Relaxed structures: Pnma NdRhO3(001) on Fm-3m MgO(100)

2 cells of NdRhO3(001) on 10 of MgO(100), with [100] along [011]; the film is strained by +1.6% and −4.8% in the plane and +1.5% along its normal. The learned potential PET-MAD placed the film on the substrate, for up to three pairs of terminations. DFT then relaxed up to 6 Å on each side of the interface, with the rest of the substrate held and the rest of the film rigid, and the same atoms of each slab alone.

The interface (90 Mg, 36 Nd, 198 O and 36 Rh atoms), relaxed in r2SCAN+rVV10:
360
Lattice="5.9181 0 0 0 14.7953 0 0 0 56" pbc="T T F"
Mg 2.956 0 6.606
Mg 5.915 0 6.606
O 1.477 1.479 6.59
O 4.436 1.479 6.59
Mg 2.956 2.959 6.606
Mg 5.915 2.959 6.606
O 1.477 4.438 6.59
O 4.436 4.438 6.59
Mg 2.956 5.918 6.606
Mg 5.915 5.918 6.606
O 1.477 7.398 6.59
O 4.436 7.398 6.59
Mg 2.956 8.877 6.606
Mg 5.915 8.877 6.606
O 1.477 10.357 6.59
O 4.436 10.357 6.59
Mg 2.956 11.836 6.606
Mg 5.915 11.836 6.606
O 1.477 13.316 6.59
O 4.436 13.316 6.59
O 2.956 -0.001 8.713
O 5.915 -0.001 8.713
Mg 1.477 1.479 8.695
Mg 4.436 1.479 8.695
O 2.956 2.958 8.713
O 5.915 2.958 8.713
Mg 1.477 4.438 8.695
Mg 4.436 4.438 8.695
O 2.956 5.918 8.713
O 5.915 5.918 8.713
Mg 1.477 7.398 8.695
Mg 4.436 7.398 8.695
O 2.956 8.877 8.713
O 5.915 8.877 8.713
Mg 1.477 10.357 8.695
Mg 4.436 10.357 8.695
O 2.956 11.836 8.713
O 5.915 11.836 8.713
Mg 1.477 13.316 8.695
Mg 4.436 13.316 8.695
Mg 2.957 0 10.789
Mg 5.916 0 10.789
O 1.478 1.479 10.807
O 4.437 1.479 10.807
Mg 2.957 2.959 10.789
Mg 5.916 2.959 10.789
O 1.478 4.438 10.807
O 4.437 4.438 10.807
Mg 2.957 5.918 10.789
Mg 5.916 5.918 10.789
O 1.478 7.397 10.807
O 4.437 7.397 10.807
Mg 2.957 8.877 10.789
Mg 5.916 8.877 10.789
O 1.478 10.356 10.807
O 4.437 10.356 10.807
Mg 2.957 11.836 10.789
Mg 5.916 11.836 10.789
O 1.478 13.315 10.807
O 4.437 13.315 10.807
O 0 0 12.889
O 2.959 0 12.889
Mg 1.48 1.479 12.889
Mg 4.439 1.479 12.889
O 0 2.959 12.889
O 2.959 2.959 12.889
Mg 1.48 4.439 12.889
Mg 4.439 4.439 12.889
O 0 5.918 12.889
O 2.959 5.918 12.889
Mg 1.48 7.398 12.889
Mg 4.439 7.398 12.889
O 0 8.877 12.889
O 2.959 8.877 12.889
Mg 1.48 10.357 12.889
Mg 4.439 10.357 12.889
O 0 11.836 12.889
O 2.959 11.836 12.889
Mg 1.48 13.316 12.889
Mg 4.439 13.316 12.889
Mg 0 0 14.982
Mg 2.959 0 14.982
O 1.48 1.479 14.982
O 4.439 1.479 14.982
Mg 0 2.959 14.982
Mg 2.959 2.959 14.982
O 1.48 4.439 14.982
O 4.439 4.439 14.982
Mg 0 5.918 14.982
Mg 2.959 5.918 14.982
O 1.48 7.398 14.982
O 4.439 7.398 14.982
Mg 0 8.877 14.982
Mg 2.959 8.877 14.982
O 1.48 10.357 14.982
O 4.439 10.357 14.982
Mg 0 11.836 14.982
Mg 2.959 11.836 14.982
O 1.48 13.316 14.982
O 4.439 13.316 14.982
O 0 0 17.074
O 2.959 0 17.074
Mg 1.48 1.479 17.074
Mg 4.439 1.479 17.074
O 0 2.959 17.074
O 2.959 2.959 17.074
Mg 1.48 4.439 17.074
Mg 4.439 4.439 17.074
O 0 5.918 17.074
O 2.959 5.918 17.074
Mg 1.48 7.398 17.074
Mg 4.439 7.398 17.074
O 0 8.877 17.074
O 2.959 8.877 17.074
Mg 1.48 10.357 17.074
Mg 4.439 10.357 17.074
O 0 11.836 17.074
O 2.959 11.836 17.074
Mg 1.48 13.316 17.074
Mg 4.439 13.316 17.074
Mg 2.956 5.918 19.15
O 1.481 1.472 19.177
O 4.435 1.469 19.188
Mg 0.003 2.949 19.163
Mg 2.955 2.951 19.171
O 1.483 4.435 19.155
O 4.436 4.432 19.156
Mg 0.004 5.918 19.156
O 1.483 7.401 19.155
O 4.436 7.404 19.156
Mg 0.004 8.887 19.163
Mg 2.955 8.885 19.172
O 1.481 10.365 19.177
O 4.435 10.367 19.188
Mg 0.003 11.842 19.2
Mg 2.953 11.841 19.193
O 1.48 13.316 19.197
O 4.434 13.316 19.21
Mg 0.003 14.789 19.2
Mg 2.953 14.79 19.193
O 0.017 2.959 21.229
Mg 1.486 4.443 21.249
Mg 4.436 4.433 21.221
O 0.005 5.918 21.214
O 2.96 5.918 21.23
Mg 1.486 7.393 21.249
Mg 4.436 7.403 21.221
O 0.017 8.877 21.229
O 0.022 0.005 21.324
O 2.93 0.013 21.337
Mg 1.491 1.488 21.291
Mg 4.417 1.481 21.297
O 2.941 2.967 21.282
O 2.941 8.869 21.281
Mg 1.491 10.348 21.292
Mg 4.418 10.355 21.297
O 0.022 11.831 21.324
O 2.931 11.823 21.337
Mg 4.419 13.316 21.333
Mg 1.49 13.316 21.353
Mg 5.885 3.006 23.235
Mg 5.885 8.83 23.235
O 4.463 1.546 23.336
O 4.476 4.459 23.283
Mg 3.012 5.918 23.271
Mg 5.891 5.918 23.303
O 4.476 7.377 23.282
O 4.463 10.289 23.335
Mg 5.877 0.009 23.418
O 1.445 4.498 23.385
O 1.446 7.338 23.385
Mg 5.877 11.826 23.419
O 4.427 13.316 23.36
Mg 3 0.063 23.533
Mg 3.01 3.058 23.514
Mg 3.01 8.778 23.512
Mg 3 11.774 23.532
O 1.407 1.592 23.605
O 1.407 10.244 23.603
O 1.467 13.316 23.618
O 3.046 0.473 25.538
O 3.049 11.367 25.535
O 2.89 3.735 25.568
O 2.891 8.103 25.567
O 4.463 5.92 25.809
O 4.948 13.318 25.979
Nd 1.447 2.062 26.185
Nd 1.452 9.778 26.184
Rh 4.832 0.31 26.4
Nd 2.16 5.92 26.426
Rh 4.838 11.53 26.392
Rh 4.601 4.071 26.489
Rh 4.601 7.769 26.49
Nd 2.319 13.316 26.571
O 4.99 2.166 26.948
O 4.991 9.676 26.942
O 0.709 0.019 27.444
O 0.583 4.432 27.382
O 0.584 7.409 27.382
O 0.711 11.819 27.443
O 3.532 4.469 28.164
O 3.533 7.372 28.159
O 3.463 11.855 28.297
O 3.466 14.78 28.296
O 2.005 2.206 28.442
O 2.005 9.634 28.444
Nd 5.226 5.921 28.985
Nd 5.18 13.316 28.983
Rh 1.753 4.065 29.084
Rh 1.754 7.775 29.084
Rh 1.755 0.367 29.195
Nd 4.249 2.191 29.216
Nd 4.249 9.65 29.213
Rh 1.755 11.473 29.197
O 1.526 5.92 29.784
O 1.462 13.318 29.855
O 5.868 3.714 30.112
O 5.868 8.126 30.113
O 5.825 0.744 30.155
O 5.824 11.096 30.153
O 2.914 3.691 30.806
O 2.914 8.15 30.805
O 2.91 0.759 30.877
O 2.91 11.08 30.878
O 4.422 5.92 31.172
O 4.422 13.318 31.172
Nd 1.271 2.221 31.68
Nd 1.271 9.618 31.68
Rh 4.685 0.373 31.836
Rh 4.687 4.07 31.834
Rh 4.685 7.771 31.836
Rh 4.687 11.468 31.834
Nd 2.182 5.919 31.991
Nd 2.182 13.317 31.991
O 4.948 2.221 32.497
O 4.948 9.619 32.497
O 0.564 0.065 32.839
O 0.568 4.377 32.834
O 0.564 7.463 32.839
O 0.568 11.774 32.834
O 3.521 0.06 33.543
O 3.53 4.377 33.547
O 3.521 7.458 33.543
O 3.53 11.775 33.547
O 1.99 2.221 33.885
O 1.99 9.619 33.885
Nd 5.142 5.92 34.391
Nd 5.142 13.317 34.391
Rh 1.728 0.37 34.547
Rh 1.727 4.073 34.547
Rh 1.728 7.768 34.547
Rh 1.727 11.471 34.547
Nd 4.231 2.22 34.701
Nd 4.231 9.617 34.701
O 1.463 5.92 35.211
O 1.463 13.318 35.211
O 5.848 0.679 35.547
O 5.848 3.762 35.547
O 5.848 8.077 35.547
O 5.848 11.16 35.547
O 2.886 0.679 36.258
O 2.891 3.761 36.255
O 2.886 8.076 36.258
O 2.891 11.159 36.255
O 4.422 5.92 36.595
O 4.422 13.318 36.595
Nd 1.271 2.221 37.102
Nd 1.271 9.618 37.102
Rh 4.685 0.373 37.258
Rh 4.687 4.07 37.256
Rh 4.685 7.771 37.258
Rh 4.687 11.468 37.256
Nd 2.182 5.919 37.413
Nd 2.182 13.317 37.413
O 4.948 2.221 37.919
O 4.948 9.619 37.919
O 0.564 0.065 38.261
O 0.568 4.377 38.256
O 0.564 7.463 38.261
O 0.568 11.774 38.256
O 3.521 0.06 38.965
O 3.53 4.377 38.97
O 3.521 7.458 38.965
O 3.53 11.775 38.97
O 1.99 2.221 39.307
O 1.99 9.619 39.307
Nd 5.142 5.92 39.813
Nd 5.142 13.317 39.813
Rh 1.728 0.37 39.969
Rh 1.727 4.073 39.969
Rh 1.728 7.768 39.969
Rh 1.727 11.471 39.969
Nd 4.231 2.22 40.123
Nd 4.231 9.617 40.123
O 1.463 5.92 40.633
O 1.463 13.318 40.633
O 5.848 0.679 40.97
O 5.848 3.762 40.969
O 5.848 8.077 40.97
O 5.848 11.16 40.969
O 2.886 0.679 41.68
O 2.891 3.761 41.678
O 2.886 8.076 41.68
O 2.891 11.159 41.678
O 4.422 5.92 42.017
O 4.422 13.318 42.017
Nd 1.271 2.221 42.525
Nd 1.271 9.618 42.525
Rh 4.685 0.373 42.68
Rh 4.687 4.07 42.678
Rh 4.685 7.771 42.68
Rh 4.687 11.468 42.678
Nd 2.182 5.919 42.836
Nd 2.182 13.317 42.836
O 4.948 2.221 43.341
O 4.948 9.619 43.341
O 0.564 0.065 43.683
O 0.568 4.377 43.678
O 0.564 7.463 43.683
O 0.568 11.774 43.678
O 3.547 0.028 44.393
O 3.553 4.414 44.393
O 3.547 7.425 44.393
O 3.553 11.812 44.393
O 1.968 2.222 44.762
O 1.968 9.619 44.762
Rh 1.733 0.379 45.439
Rh 1.733 4.063 45.438
Nd 5.101 5.92 45.363
Rh 1.733 7.777 45.439
Rh 1.733 11.461 45.438
Nd 5.101 13.317 45.363
Nd 4.223 2.222 45.589
Nd 4.223 9.62 45.589
O 1.482 5.92 46.104
O 1.482 13.318 46.104
O 5.914 0.757 46.42
O 0.002 3.681 46.418
O 5.914 8.155 46.42
O 0.002 11.079 46.418
O 2.868 0.696 47.166
O 2.87 3.74 47.165
O 2.868 8.093 47.166
O 2.87 11.137 47.165
O 4.421 5.917 47.728
O 4.421 13.314 47.728
Rh 4.767 0.405 48.124
Rh 4.765 4.033 48.125
Rh 4.767 7.803 48.124
Rh 4.765 11.431 48.125
Nd 1.299 2.221 48.25
Nd 1.299 9.619 48.25
Nd 1.958 5.918 48.361
Nd 1.958 13.316 48.361
O 4.62 2.218 48.743
O 4.62 9.616 48.743
O 0.559 0.183 49.114
O 0.559 4.258 49.119
O 0.559 7.581 49.114
O 0.559 11.656 49.119

The strained slab of Pnma NdRhO3(001) alone (36 Nd, 108 O and 36 Rh atoms), relaxed in r2SCAN+rVV10:
180
Lattice="5.9181 0 0 0 14.7953 0 0 0 38.4" pbc="T T F"
O 2.526 0.585 7.534
O 2.526 3.85 7.534
O 2.526 7.983 7.534
O 2.526 11.248 7.534
O 4.221 13.314 7.75
O 4.221 5.916 7.752
Nd 1.113 2.217 8.251
Nd 1.113 9.615 8.251
Nd 1.916 5.916 8.43
Nd 1.917 13.314 8.431
Rh 4.264 0.33 8.467
Rh 4.264 4.105 8.466
Rh 4.264 7.728 8.466
Rh 4.264 11.503 8.467
O 4.685 2.217 8.96
O 4.685 9.615 8.96
O 0.28 0.003 9.383
O 0.281 4.431 9.383
O 0.28 7.401 9.383
O 0.281 11.829 9.383
O 3.271 4.46 10.176
O 3.269 7.37 10.175
O 3.271 11.856 10.176
O 3.27 14.768 10.175
O 1.767 2.217 10.395
O 1.767 9.614 10.395
Nd 4.961 5.916 10.952
Nd 4.961 13.313 10.952
Rh 1.487 0.363 11.07
Rh 1.487 4.071 11.069
Rh 1.487 7.761 11.069
Rh 1.487 11.468 11.07
Nd 4.016 2.217 11.22
Nd 4.016 9.614 11.22
O 1.26 5.916 11.769
O 1.26 13.313 11.769
O 5.627 0.734 12.094
O 5.627 3.699 12.092
O 5.627 8.132 12.094
O 5.627 11.096 12.092
O 2.671 0.744 12.774
O 2.672 3.689 12.775
O 2.671 8.142 12.774
O 2.672 11.087 12.775
O 4.189 5.916 13.134
O 4.189 13.313 13.134
Nd 1.039 2.216 13.642
Nd 1.039 9.614 13.642
Rh 4.452 0.368 13.797
Rh 4.454 4.066 13.796
Rh 4.452 7.766 13.797
Rh 4.454 11.464 13.796
Nd 1.949 5.914 13.953
Nd 1.949 13.312 13.953
O 4.716 2.217 14.459
O 4.716 9.614 14.459
O 0.331 0.061 14.801
O 0.335 4.372 14.796
O 0.331 7.458 14.801
O 0.335 11.77 14.796
O 3.289 0.056 15.505
O 3.297 4.373 15.509
O 3.289 7.453 15.505
O 3.297 11.77 15.509
O 1.757 2.217 15.847
O 1.757 9.615 15.847
Nd 4.91 5.915 16.352
Nd 4.91 13.313 16.352
Rh 1.496 0.366 16.509
Rh 1.494 4.069 16.509
Rh 1.496 7.764 16.509
Rh 1.494 11.466 16.509
Nd 3.999 2.215 16.663
Nd 3.999 9.613 16.663
O 1.23 5.915 17.173
O 1.23 13.313 17.173
O 5.615 0.675 17.509
O 5.616 3.758 17.509
O 5.615 8.073 17.509
O 5.616 11.156 17.509
O 2.653 0.674 18.22
O 2.658 3.757 18.217
O 2.653 8.072 18.22
O 2.658 11.154 18.217
O 4.189 5.916 18.556
O 4.189 13.313 18.556
Nd 1.039 2.216 19.064
Nd 1.039 9.614 19.064
Rh 4.452 0.368 19.22
Rh 4.454 4.066 19.218
Rh 4.452 7.766 19.22
Rh 4.454 11.464 19.218
Nd 1.949 5.914 19.375
Nd 1.949 13.312 19.375
O 4.716 2.217 19.881
O 4.716 9.614 19.881
O 0.331 0.061 20.223
O 0.335 4.372 20.218
O 0.331 7.458 20.223
O 0.335 11.77 20.218
O 3.289 0.056 20.927
O 3.297 4.373 20.931
O 3.289 7.453 20.927
O 3.297 11.77 20.931
O 1.757 2.217 21.269
O 1.757 9.615 21.269
Nd 4.91 5.915 21.775
Nd 4.91 13.313 21.775
Rh 1.496 0.366 21.931
Rh 1.494 4.069 21.931
Rh 1.496 7.764 21.931
Rh 1.494 11.466 21.931
Nd 3.999 2.215 22.085
Nd 3.999 9.613 22.085
O 1.23 5.915 22.595
O 1.23 13.313 22.595
O 5.615 0.675 22.931
O 5.616 3.758 22.931
O 5.615 8.073 22.931
O 5.616 11.156 22.931
O 2.653 0.674 23.642
O 2.658 3.757 23.64
O 2.653 8.072 23.642
O 2.658 11.154 23.64
O 4.189 5.916 23.979
O 4.189 13.313 23.979
Nd 1.039 2.216 24.486
Nd 1.039 9.614 24.486
Rh 4.452 0.368 24.642
Rh 4.454 4.066 24.64
Rh 4.452 7.766 24.642
Rh 4.454 11.464 24.64
Nd 1.949 5.914 24.797
Nd 1.949 13.312 24.797
O 4.716 2.217 25.303
O 4.716 9.614 25.303
O 0.331 0.061 25.645
O 0.335 4.372 25.64
O 0.331 7.458 25.645
O 0.335 11.77 25.64
O 3.314 0.023 26.355
O 3.321 4.41 26.355
O 3.314 7.421 26.355
O 3.321 11.807 26.355
O 1.735 2.217 26.724
O 1.735 9.615 26.724
Nd 4.868 5.915 27.325
Nd 4.868 13.313 27.325
Rh 1.501 0.375 27.401
Rh 1.5 4.059 27.4
Rh 1.501 7.772 27.401
Rh 1.5 11.456 27.4
Nd 3.99 2.218 27.551
Nd 3.99 9.616 27.551
O 1.25 5.916 28.066
O 1.25 13.314 28.066
O 5.681 0.753 28.382
O 5.688 3.677 28.38
O 5.681 8.15 28.382
O 5.688 11.075 28.38
O 2.635 0.691 29.128
O 2.637 3.735 29.127
O 2.635 8.089 29.128
O 2.637 11.133 29.127
O 4.189 5.912 29.689
O 4.189 13.31 29.689
Rh 4.535 0.401 30.086
Rh 4.532 4.029 30.087
Rh 4.535 7.798 30.086
Rh 4.532 11.426 30.087
Nd 1.066 2.217 30.212
Nd 1.066 9.614 30.212
Nd 1.725 5.914 30.323
Nd 1.725 13.312 30.323
O 4.388 2.214 30.705
O 4.388 9.611 30.705
O 0.327 0.179 31.075
O 0.326 4.254 31.08
O 0.327 7.577 31.075
O 0.326 11.651 31.08
